Relaxed structures: Pnma Ca3SiO(001) on P42/mnm MgF2(110)

1 cell of Ca3SiO(001) on 3 of MgF2(110), with [100] along [1-10]; the film is strained by −2.2% and −3.1% in the plane and +1.6% along its normal. The learned potential PET-MAD placed the film on the substrate, for up to three pairs of terminations. DFT then relaxed up to 6 Å on each side of the interface, with the rest of the substrate held and the rest of the film rigid, and the same atoms of each slab alone.

The interface (42 Ca, 72 F, 36 Mg, 14 O and 14 Si atoms), relaxed in r2SCAN+rVV10:
178
Lattice="0 6.4861 0 -9.08 0 0 0 0 56" pbc="T T F"
F -6.056 0.006 6.56
F -3.029 0.006 6.56
F -0.003 0.006 6.56
Mg -7.568 0.001 7.711
Mg -4.542 0.001 7.711
Mg -1.515 0.001 7.711
F -7.565 4.469 7.747
F -4.538 4.469 7.747
F -1.511 4.469 7.747
F -7.565 2.018 7.759
F -4.538 2.018 7.759
F -1.512 2.018 7.759
Mg -9.078 3.244 7.966
Mg -6.052 3.244 7.966
Mg -3.025 3.244 7.966
F -6.055 6.482 9.117
F -3.029 6.482 9.117
F -0.002 6.482 9.117
F -6.053 3.248 9.873
F -3.027 3.248 9.873
F 0 3.248 9.873
Mg -6.053 0 11.09
Mg -3.026 0 11.09
Mg 0 0 11.09
F -7.566 1.288 11.123
F -4.54 1.288 11.123
F -1.513 1.288 11.123
F -7.566 5.201 11.128
F -4.539 5.201 11.128
F -1.513 5.201 11.128
Mg -7.567 3.245 11.17
Mg -4.54 3.245 11.17
Mg -1.513 3.245 11.17
F -6.053 3.243 12.42
F -3.027 3.243 12.42
F 0 3.243 12.42
F -6.053 0 13.104
F -3.027 0 13.104
F 0 0 13.104
Mg -7.567 0 14.384
Mg -4.54 0 14.384
Mg -1.513 0 14.384
F -7.567 1.963 14.384
F -4.54 1.963 14.384
F -1.513 1.963 14.384
Mg -6.053 3.243 14.384
Mg -3.027 3.243 14.384
Mg 0 3.243 14.384
F -7.567 4.523 14.384
F -4.54 4.523 14.384
F -1.513 4.523 14.384
F -6.053 0 15.664
F -3.027 0 15.664
F 0 0 15.664
F -6.053 3.243 16.347
F -3.027 3.243 16.347
F 0 3.243 16.347
Mg -6.053 0 17.627
Mg -3.027 0 17.627
Mg 0 0 17.627
F -7.567 1.28 17.627
F -4.54 1.28 17.627
F -1.513 1.28 17.627
Mg -7.567 3.243 17.627
Mg -4.54 3.243 17.627
Mg -1.513 3.243 17.627
F -7.567 5.206 17.627
F -4.54 5.206 17.627
F -1.513 5.206 17.627
F -6.053 3.243 18.907
F -3.027 3.243 18.907
F 0 3.243 18.907
F -6.053 0 19.59
F -3.027 0 19.59
F 0 0 19.59
Mg -7.566 6.482 20.849
F -7.566 1.965 20.918
F -4.535 1.966 20.893
F -1.518 1.966 20.893
Mg -6.041 3.24 20.863
Mg -0.012 3.24 20.863
Mg -3.026 3.251 20.9
F -7.566 4.514 20.916
F -4.545 4.517 20.872
F -1.508 4.517 20.872
Mg -4.496 6.483 20.904
Mg -1.557 6.483 20.904
F -6.037 6.482 22.155
F -3.026 6.451 22.166
F -0.016 6.482 22.155
F -5.985 3.25 22.85
F -0.068 3.25 22.85
F -3.026 3.285 22.921
Mg -7.566 3.275 24.033
Mg -6.043 0.043 24.067
Mg -0.008 0.043 24.066
F -7.566 1.292 24.071
F -7.566 5.245 24.081
Mg -4.526 3.194 24.203
Mg -1.526 3.195 24.204
F -4.523 1.229 24.385
F -1.527 1.23 24.384
F -4.672 5.195 24.584
F -1.379 5.197 24.586
Mg -3.024 0.214 25.347
F -8.969 3.184 25.394
F -6.162 3.184 25.394
F -3.026 3.158 25.532
Ca -5.315 4.788 26.876
Ca -0.728 4.79 26.878
Ca -7.562 2.505 27.448
Si -3.023 6.141 28.017
Ca -3.022 2.729 28.051
O -5.341 2.95 28.141
O -0.702 2.95 28.143
Si -7.561 6.028 28.102
Ca -5.424 1.135 29.559
Ca -0.619 1.132 29.555
Ca -5.532 4.268 29.947
Ca -0.511 4.264 29.953
Ca -3.021 6.079 31.119
Si -3.022 2.845 31.363
O -5.287 6.081 31.417
O -0.754 6.084 31.417
Si -7.56 2.788 31.55
Ca -7.561 6.173 31.689
Ca -5.127 1.257 33.086
Ca -0.916 1.274 33.072
Ca -5.126 4.499 33.148
Ca -0.912 4.517 33.161
Ca -7.56 2.849 34.547
O -5.29 2.847 34.804
O -0.749 2.847 34.805
Si -7.559 6.075 34.777
Si -3.021 6.105 34.832
Ca -3.018 2.845 35.063
Ca -0.581 1.177 36.448
Ca -5.447 1.194 36.461
Ca -5.451 4.437 36.528
Ca -0.582 4.42 36.542
Ca -3.019 6.086 37.925
Si -7.559 2.833 38.21
Si -3.023 2.86 38.155
O -5.289 6.089 38.183
O -0.75 6.09 38.182
Ca -7.559 6.094 38.441
Ca -5.127 1.257 39.842
Ca -0.916 1.274 39.828
Ca -5.126 4.499 39.904
Ca -0.912 4.517 39.917
Ca -7.56 2.849 41.303
Si -7.559 6.075 41.533
O -5.29 2.847 41.56
O -0.749 2.847 41.561
Si -3.021 6.105 41.588
Ca -3.018 2.845 41.819
Ca -5.447 1.194 43.217
Ca -0.581 1.177 43.204
Ca -5.451 4.437 43.283
Ca -0.582 4.42 43.298
Ca -3.017 6.025 44.749
Si -3.021 2.894 44.865
O -5.3 6.091 44.904
O -0.738 6.088 44.903
Si -7.557 2.866 44.956
Ca -7.557 6.095 45.127
Ca -0.884 1.373 46.446
Ca -5.154 1.369 46.452
Ca -5.229 4.531 46.762
Ca -0.804 4.534 46.768
Si -7.562 6.143 48.106
Si -3.02 6.157 48.051
O -5.261 2.652 48.364
O -0.783 2.653 48.362
Ca -7.56 2.952 48.379
Ca -3.02 3.077 48.662
Ca -5.283 0.648 49.545
Ca -0.753 0.65 49.543

The strained slab of Pnma Ca3SiO(001) alone (42 Ca, 14 O and 14 Si atoms), relaxed in r2SCAN+rVV10:
70
Lattice="0 6.4861 0 -9.08 0 0 0 0 35.84" pbc="T T F"
Ca -5.284 5.042 6.551
Ca -0.762 5.041 6.554
Ca -7.563 2.628 7.516
Ca -3.023 2.711 7.727
O -5.315 3.046 7.739
O -0.731 3.045 7.74
Si -7.563 6.016 8.007
Si -3.023 6.029 7.997
Ca -0.693 1.157 9.347
Ca -5.353 1.16 9.352
Ca -5.404 4.321 9.635
Ca -0.641 4.318 9.64
Ca -3.022 6.076 10.988
Si -3.023 2.814 11.12
Si -7.561 2.787 11.206
O -5.282 6.081 11.189
O -0.761 6.084 11.189
Ca -7.562 6.124 11.364
Ca -5.127 1.242 12.824
Ca -0.916 1.26 12.809
Ca -5.126 4.485 12.885
Ca -0.912 4.503 12.899
Ca -7.56 2.834 14.284
O -5.29 2.833 14.541
O -0.749 2.832 14.542
Si -7.559 6.06 14.515
Si -3.021 6.091 14.569
Ca -3.018 2.831 14.8
Ca -5.447 1.179 16.198
Ca -0.582 1.162 16.186
Ca -5.451 4.423 16.265
Ca -0.582 4.406 16.279
Ca -3.019 6.071 17.662
Si -7.559 2.819 17.947
Si -3.023 2.845 17.892
O -5.29 6.075 17.92
O -0.75 6.076 17.919
Ca -7.559 6.079 18.178
Ca -5.127 1.242 19.579
Ca -0.916 1.26 19.565
Ca -5.126 4.485 19.641
Ca -0.912 4.503 19.655
Ca -7.56 2.834 21.04
O -5.29 2.833 21.297
O -0.749 2.832 21.298
Si -7.559 6.06 21.27
Si -3.021 6.091 21.325
Ca -3.018 2.831 21.556
Ca -0.582 1.162 22.941
Ca -5.447 1.179 22.954
Ca -5.451 4.423 23.021
Ca -0.582 4.406 23.035
Ca -3.018 6.011 24.487
Si -3.021 2.879 24.602
O -5.3 6.076 24.641
O -0.738 6.074 24.64
Si -7.558 2.852 24.693
Ca -7.557 6.08 24.864
Ca -5.154 1.355 26.189
Ca -0.884 1.358 26.183
Ca -5.229 4.516 26.499
Ca -0.804 4.519 26.505
Si -7.562 6.129 27.843
Si -3.02 6.142 27.788
O -5.261 2.637 28.101
O -0.783 2.639 28.099
Ca -7.56 2.937 28.116
Ca -3.021 3.063 28.399
Ca -5.284 0.634 29.282
Ca -0.753 0.636 29.281

The interface (42 Ca, 72 F, 36 Mg, 14 O and 14 Si atoms), relaxed in r2SCAN+rVV10:
178
Lattice="0 6.4861 0 -9.08 0 0 0 0 56" pbc="T T F"
F -6.056 0.006 6.553
F -3.029 0.006 6.553
F -0.003 0.006 6.553
Mg -7.568 0.001 7.704
Mg -4.542 0.001 7.704
Mg -1.515 0.001 7.704
F -7.565 4.469 7.74
F -4.538 4.469 7.74
F -1.511 4.469 7.74
F -7.565 2.018 7.751
F -4.538 2.018 7.751
F -1.512 2.018 7.751
Mg -9.078 3.244 7.959
Mg -6.052 3.244 7.959
Mg -3.025 3.244 7.959
F -6.055 6.482 9.11
F -3.029 6.482 9.11
F -0.002 6.482 9.11
F -6.053 3.248 9.866
F -3.027 3.248 9.866
F 0 3.248 9.866
Mg -6.053 0 11.082
Mg -3.026 0 11.082
Mg 0 0 11.082
F -7.566 1.288 11.115
F -4.54 1.288 11.115
F -1.513 1.288 11.115
F -7.566 5.201 11.12
F -4.539 5.201 11.12
F -1.513 5.201 11.12
Mg -7.567 3.245 11.163
Mg -4.54 3.245 11.163
Mg -1.513 3.245 11.163
F -6.053 3.243 12.413
F -3.027 3.243 12.413
F 0 3.243 12.413
F -6.053 0 13.097
F -3.027 0 13.097
F 0 0 13.097
Mg -7.567 0 14.377
Mg -4.54 0 14.377
Mg -1.513 0 14.377
F -7.567 1.963 14.377
F -4.54 1.963 14.377
F -1.513 1.963 14.377
Mg -6.053 3.243 14.377
Mg -3.027 3.243 14.377
Mg 0 3.243 14.377
F -7.567 4.523 14.377
F -4.54 4.523 14.377
F -1.513 4.523 14.377
F -6.053 0 15.656
F -3.027 0 15.656
F 0 0 15.656
F -6.053 3.243 16.34
F -3.027 3.243 16.34
F 0 3.243 16.34
Mg -6.053 0 17.62
Mg -3.027 0 17.62
Mg 0 0 17.62
F -7.567 1.28 17.62
F -4.54 1.28 17.62
F -1.513 1.28 17.62
Mg -7.567 3.243 17.62
Mg -4.54 3.243 17.62
Mg -1.513 3.243 17.62
F -7.567 5.206 17.62
F -4.54 5.206 17.62
F -1.513 5.206 17.62
F -6.053 3.243 18.899
F -3.027 3.243 18.899
F 0 3.243 18.899
F -6.053 0 19.583
F -3.027 0 19.583
F 0 0 19.583
Mg -1.513 0.006 20.841
Mg -7.523 0.004 20.896
Mg -4.584 0.004 20.897
F -7.572 1.97 20.865
F -4.535 1.971 20.865
F -1.513 1.973 20.909
Mg -9.067 3.248 20.856
Mg -6.053 3.237 20.894
Mg -3.039 3.248 20.856
F -7.562 4.521 20.885
F -4.544 4.521 20.885
F -1.513 4.523 20.911
F -9.064 0.006 22.147
F -3.042 0.006 22.147
F -6.053 0.036 22.158
F -9.012 3.24 22.843
F -3.094 3.241 22.843
F -6.053 3.206 22.915
Mg -1.513 3.217 24.026
F -1.513 1.246 24.076
F -1.513 5.2 24.066
Mg -9.07 6.448 24.058
Mg -3.036 6.448 24.059
Mg -7.553 3.296 24.197
Mg -4.553 3.297 24.197
F -7.552 5.261 24.38
F -4.555 5.262 24.381
F -7.703 1.296 24.58
F -4.403 1.297 24.579
F -2.916 3.309 25.388
F -0.11 3.309 25.388
Mg -6.054 6.268 25.352
F -6.053 3.337 25.526
Ca -8.351 1.701 26.87
Ca -3.759 1.702 26.868
Ca -1.515 3.997 27.44
Si -6.054 0.356 28.019
Ca -6.054 3.767 28.049
Si -1.515 0.461 28.104
O -8.375 3.543 28.137
O -3.733 3.543 28.136
Ca -8.457 5.345 29.58
Ca -3.652 5.341 29.585
Ca -8.574 2.213 29.928
Ca -3.533 2.209 29.922
Ca -6.054 0.403 31.121
O -8.321 0.419 31.421
O -3.787 0.421 31.422
Si -6.054 3.67 31.361
Si -1.515 3.704 31.552
Ca -1.514 0.312 31.697
Ca -8.161 2.046 33.092
Ca -3.95 2.063 33.078
Ca -8.16 5.288 33.154
Ca -3.946 5.306 33.167
Ca -1.514 3.638 34.553
Si -6.055 0.408 34.838
Si -1.513 0.378 34.783
O -8.324 3.636 34.81
O -3.783 3.636 34.811
Ca -6.052 3.634 35.069
Ca -8.481 1.983 36.467
Ca -3.615 1.966 36.454
Ca -8.485 5.226 36.533
Ca -3.615 5.209 36.548
Ca -6.053 0.389 37.931
O -8.323 0.392 38.189
O -3.784 0.393 38.188
Si -6.057 3.649 38.161
Si -1.513 3.622 38.216
Ca -1.513 0.397 38.446
Ca -8.161 2.046 39.848
Ca -3.95 2.063 39.834
Ca -8.16 5.288 39.909
Ca -3.946 5.306 39.923
Ca -1.514 3.638 41.309
Si -1.513 0.378 41.539
Si -6.055 0.408 41.593
O -8.324 3.636 41.566
O -3.783 3.636 41.567
Ca -6.052 3.634 41.825
Ca -8.481 1.983 43.223
Ca -3.615 1.966 43.21
Ca -8.485 5.226 43.289
Ca -3.615 5.209 43.303
Ca -6.051 0.457 44.752
O -8.334 0.38 44.91
O -3.773 0.377 44.91
Si -6.054 3.594 44.875
Si -1.513 3.592 44.964
Ca -1.511 0.401 45.132
Ca -8.188 5.125 46.482
Ca -3.918 5.127 46.486
Ca -8.262 1.966 46.746
Ca -3.843 1.967 46.742
Si -6.055 0.336 48.059
Si -1.517 0.344 48.112
Ca -1.516 3.515 48.401
O -8.294 3.833 48.38
O -3.817 3.833 48.381
Ca -6.055 3.394 48.682
Ca -8.32 5.844 49.559
Ca -3.788 5.846 49.562

The strained slab of Pnma Ca3SiO(001) alone (42 Ca, 14 O and 14 Si atoms), relaxed in r2SCAN+rVV10:
70
Lattice="0 6.4861 0 -9.08 0 0 0 0 35.84" pbc="T T F"
Ca -8.316 1.438 6.54
Ca -3.795 1.436 6.538
Ca -1.516 3.871 7.492
O -8.347 3.44 7.722
O -3.764 3.439 7.72
Ca -6.055 3.794 7.701
Si -6.055 0.459 7.995
Si -1.515 0.466 8.003
Ca -8.387 5.317 9.37
Ca -3.723 5.315 9.376
Ca -8.435 2.162 9.608
Ca -3.674 2.159 9.603
Ca -6.054 0.404 10.984
Si -6.054 3.7 11.114
O -8.315 0.421 11.185
O -3.793 0.424 11.186
Si -1.515 3.705 11.2
Ca -1.514 0.368 11.359
Ca -8.16 2.066 12.821
Ca -3.949 2.084 12.807
Ca -8.159 5.309 12.883
Ca -3.945 5.327 12.896
Ca -1.513 3.658 14.282
Si -1.512 0.398 14.512
O -8.323 3.657 14.539
O -3.783 3.656 14.54
Si -6.055 0.429 14.567
Ca -6.051 3.655 14.798
Ca -8.48 2.003 16.196
Ca -3.615 1.987 16.183
Ca -8.485 5.247 16.262
Ca -3.615 5.23 16.277
Ca -6.052 0.41 17.66
O -8.323 0.413 17.918
O -3.783 0.414 17.917
Si -1.512 3.643 17.945
Si -6.056 3.669 17.89
Ca -1.512 0.417 18.176
Ca -8.16 2.066 19.577
Ca -3.949 2.084 19.563
Ca -8.159 5.309 19.638
Ca -3.945 5.327 19.652
Ca -1.513 3.658 21.038
Si -6.055 0.429 21.322
Si -1.512 0.398 21.268
O -8.323 3.657 21.295
O -3.783 3.656 21.296
Ca -6.051 3.655 21.554
Ca -3.615 1.987 22.939
Ca -8.48 2.003 22.952
Ca -8.485 5.247 23.018
Ca -3.615 5.23 23.032
Ca -6.051 0.477 24.482
O -8.333 0.401 24.639
O -3.772 0.398 24.639
Si -6.054 3.615 24.604
Si -1.512 3.613 24.693
Ca -1.51 0.422 24.861
Ca -8.187 5.146 26.211
Ca -3.917 5.147 26.216
Ca -8.261 1.987 26.476
Ca -3.842 1.987 26.471
Si -6.054 0.357 27.788
Si -1.516 0.364 27.841
Ca -1.516 3.536 28.13
O -8.294 3.854 28.109
O -3.816 3.854 28.11
Ca -6.054 3.415 28.411
Ca -8.319 5.865 29.288
Ca -3.787 5.866 29.291

The interface (42 Ca, 72 F, 36 Mg, 14 O and 14 Si atoms), relaxed in r2SCAN+rVV10:
178
Lattice="0 6.4861 0 -9.08 0 0 0 0 56" pbc="T T F"
F -6.056 0.006 6.561
F -3.029 0.006 6.561
F -0.003 0.006 6.561
Mg -7.568 0.001 7.711
Mg -4.542 0.001 7.711
Mg -1.515 0.001 7.711
F -7.565 4.469 7.748
F -4.538 4.469 7.748
F -1.511 4.469 7.748
F -7.565 2.018 7.759
F -4.538 2.018 7.759
F -1.512 2.018 7.759
Mg -9.078 3.244 7.966
Mg -6.052 3.244 7.966
Mg -3.025 3.244 7.966
F -6.055 6.482 9.117
F -3.029 6.482 9.117
F -0.002 6.482 9.117
F -6.053 3.248 9.874
F -3.027 3.248 9.874
F 0 3.248 9.874
Mg -6.053 0 11.09
Mg -3.026 0 11.09
Mg 0 0 11.09
F -7.566 1.288 11.123
F -4.54 1.288 11.123
F -1.513 1.288 11.123
F -7.566 5.201 11.128
F -4.539 5.201 11.128
F -1.513 5.201 11.128
Mg -7.567 3.245 11.171
Mg -4.54 3.245 11.171
Mg -1.513 3.245 11.171
F -6.053 3.243 12.421
F -3.027 3.243 12.421
F 0 3.243 12.421
F -6.053 0 13.105
F -3.027 0 13.105
F 0 0 13.105
Mg -7.567 0 14.384
Mg -4.54 0 14.384
Mg -1.513 0 14.384
F -7.567 1.963 14.384
F -4.54 1.963 14.384
F -1.513 1.963 14.384
Mg -6.053 3.243 14.384
Mg -3.027 3.243 14.384
Mg 0 3.243 14.384
F -7.567 4.523 14.384
F -4.54 4.523 14.384
F -1.513 4.523 14.384
F -6.053 0 15.664
F -3.027 0 15.664
F 0 0 15.664
F -6.053 3.243 16.348
F -3.027 3.243 16.348
F 0 3.243 16.348
Mg -6.053 0 17.627
Mg -3.027 0 17.627
Mg 0 0 17.627
F -7.567 1.28 17.627
F -4.54 1.28 17.627
F -1.513 1.28 17.627
Mg -7.567 3.243 17.627
Mg -4.54 3.243 17.627
Mg -1.513 3.243 17.627
F -7.567 5.206 17.627
F -4.54 5.206 17.627
F -1.513 5.206 17.627
F -6.053 3.243 18.907
F -3.027 3.243 18.907
F 0 3.243 18.907
F -6.053 0 19.591
F -3.027 0 19.591
F 0 0 19.591
Mg -7.556 0.003 20.884
Mg -1.515 0 20.917
F -7.549 1.961 20.86
F -4.556 1.96 20.874
F -1.517 1.968 20.887
Mg -9.068 3.241 20.858
Mg -6.055 3.244 20.887
Mg -3.04 3.246 20.857
F -7.553 4.528 20.871
F -4.559 4.526 20.86
F -1.511 4.519 20.887
Mg -4.551 6.485 20.889
F -9.03 0.011 22.171
F -6.056 0 22.235
F -3.078 6.477 22.177
F -8.99 3.22 22.805
F -3.119 3.273 22.802
F -6.059 3.249 22.889
F -1.561 1.318 23.845
F -1.468 5.176 23.848
Mg -1.516 3.246 23.967
Mg -0.101 0.096 24.168
F -7.577 1.252 24.186
Mg -7.566 3.188 24.18
Mg -4.547 3.308 24.169
F -4.536 5.242 24.189
Mg -2.928 6.399 24.188
Mg -6.057 0.003 24.254
F -4.506 1.269 24.353
F -7.61 5.226 24.361
F -2.949 3.147 25.329
F -0.088 3.354 25.335
F -6.052 3.242 25.495
Ca -4.036 1.404 26.698
Ca -8.115 5.115 26.71
Si -1.537 0.017 27.139
Ca -1.536 3.266 27.314
Si -6.069 0.013 28.083
O -3.763 3.134 28.077
Ca -6.072 3.258 28.138
O -8.384 3.383 28.084
Ca -8.587 1.444 29.269
Ca -3.572 5.048 29.308
Ca -3.64 1.865 29.873
Ca -8.491 4.625 29.908
Ca -6.074 0.013 31.027
O -8.38 0 31.292
O -3.767 0.036 31.294
Si -6.066 3.271 31.34
Si -1.538 3.258 31.421
Ca -1.533 0.009 31.682
Ca -8.18 1.661 32.984
Ca -3.97 1.678 32.97
Ca -8.18 4.903 33.046
Ca -3.965 4.921 33.06
Ca -1.533 3.253 34.445
Si -6.075 0.023 34.73
O -8.343 3.251 34.702
O -3.803 3.251 34.703
Si -1.532 6.479 34.675
Ca -6.071 3.249 34.961
Ca -3.635 1.581 36.346
Ca -8.5 1.598 36.359
Ca -8.505 4.841 36.426
Ca -3.635 4.824 36.44
Ca -6.072 0.004 37.823
O -8.343 0.007 38.081
O -3.803 0.008 38.08
Si -1.532 3.237 38.108
Si -6.076 3.264 38.053
Ca -1.532 0.012 38.339
Ca -8.18 1.661 39.74
Ca -3.97 1.678 39.726
Ca -8.18 4.903 39.802
Ca -3.965 4.921 39.815
Ca -1.533 3.253 41.201
Si -1.532 6.479 41.431
Si -6.075 0.023 41.486
O -8.343 3.251 41.458
O -3.803 3.251 41.459
Ca -6.071 3.249 41.717
Ca -8.5 1.598 43.115
Ca -3.635 1.581 43.102
Ca -8.505 4.841 43.181
Ca -3.635 4.824 43.196
Ca -6.072 0.008 44.644
O -3.791 0.018 44.796
Si -6.071 3.255 44.789
O -8.354 6.472 44.798
Si -1.534 3.24 44.856
Ca -1.53 0.016 45.008
Ca -8.238 1.706 46.362
Ca -3.904 4.815 46.39
Ca -3.871 1.65 46.612
Ca -8.274 4.867 46.648
Si -6.072 0.016 47.948
Si -1.537 0.012 47.979
O -8.328 2.932 48.29
Ca -1.538 3.243 48.292
O -3.823 3.579 48.299
Ca -6.071 3.245 48.507
Ca -8.357 0.901 49.449
Ca -3.793 5.616 49.46

The strained slab of Pnma Ca3SiO(001) alone (42 Ca, 14 O and 14 Si atoms), relaxed in r2SCAN+rVV10:
70
Lattice="0 6.4861 0 -9.08 0 0 0 0 35.84" pbc="T T F"
Ca -3.837 0.923 6.531
Ca -8.337 5.578 6.541
Ca -1.551 3.263 7.553
O -3.804 2.941 7.709
Ca -6.082 3.263 7.73
O -8.369 3.564 7.72
Si -6.085 0.01 8.014
Si -1.549 0.008 8.007
Ca -8.424 1.64 9.346
Ca -3.749 4.864 9.386
Ca -3.721 1.698 9.6
Ca -8.449 4.802 9.627
Ca -6.087 0.013 10.996
Si -6.084 3.271 11.114
O -8.346 0.042 11.192
O -3.825 0.004 11.194
Si -1.549 3.259 11.188
Ca -1.545 0.017 11.36
Ca -8.192 1.669 12.822
Ca -3.981 1.687 12.808
Ca -8.191 4.912 12.884
Ca -3.976 4.93 12.898
Ca -1.545 3.261 14.284
Si -1.544 0.001 14.514
O -8.354 3.26 14.54
O -3.814 3.259 14.541
Si -6.086 0.032 14.568
Ca -6.083 3.258 14.799
Ca -8.511 1.606 16.198
Ca -3.646 1.589 16.184
Ca -8.516 4.85 16.264
Ca -3.646 4.833 16.278
Ca -6.084 0.012 17.661
O -8.354 0.016 17.919
O -3.815 0.017 17.918
Si -1.544 3.246 17.946
Si -6.088 3.272 17.891
Ca -1.544 0.02 18.177
Ca -8.192 1.669 19.578
Ca -3.981 1.687 19.564
Ca -8.191 4.912 19.64
Ca -3.976 4.93 19.653
Ca -1.545 3.261 21.039
Si -6.086 0.032 21.324
Si -1.544 0.001 21.269
O -8.354 3.26 21.296
O -3.814 3.259 21.297
Ca -6.083 3.258 21.555
Ca -3.646 1.589 22.94
Ca -8.511 1.606 22.953
Ca -8.516 4.85 23.02
Ca -3.646 4.833 23.034
Ca -6.083 0.016 24.482
O -3.803 0.026 24.634
Si -6.082 3.264 24.627
O -8.366 6.48 24.637
Si -1.545 3.248 24.695
Ca -1.541 0.024 24.846
Ca -8.249 1.715 26.201
Ca -3.916 4.824 26.228
Ca -3.882 1.659 26.45
Ca -8.286 4.875 26.486
Si -6.083 0.025 27.786
Si -1.549 0.021 27.817
O -8.34 2.941 28.128
Ca -1.55 3.252 28.13
O -3.835 3.587 28.137
Ca -6.082 3.254 28.345
Ca -8.369 0.91 29.287
Ca -3.804 5.625 29.298
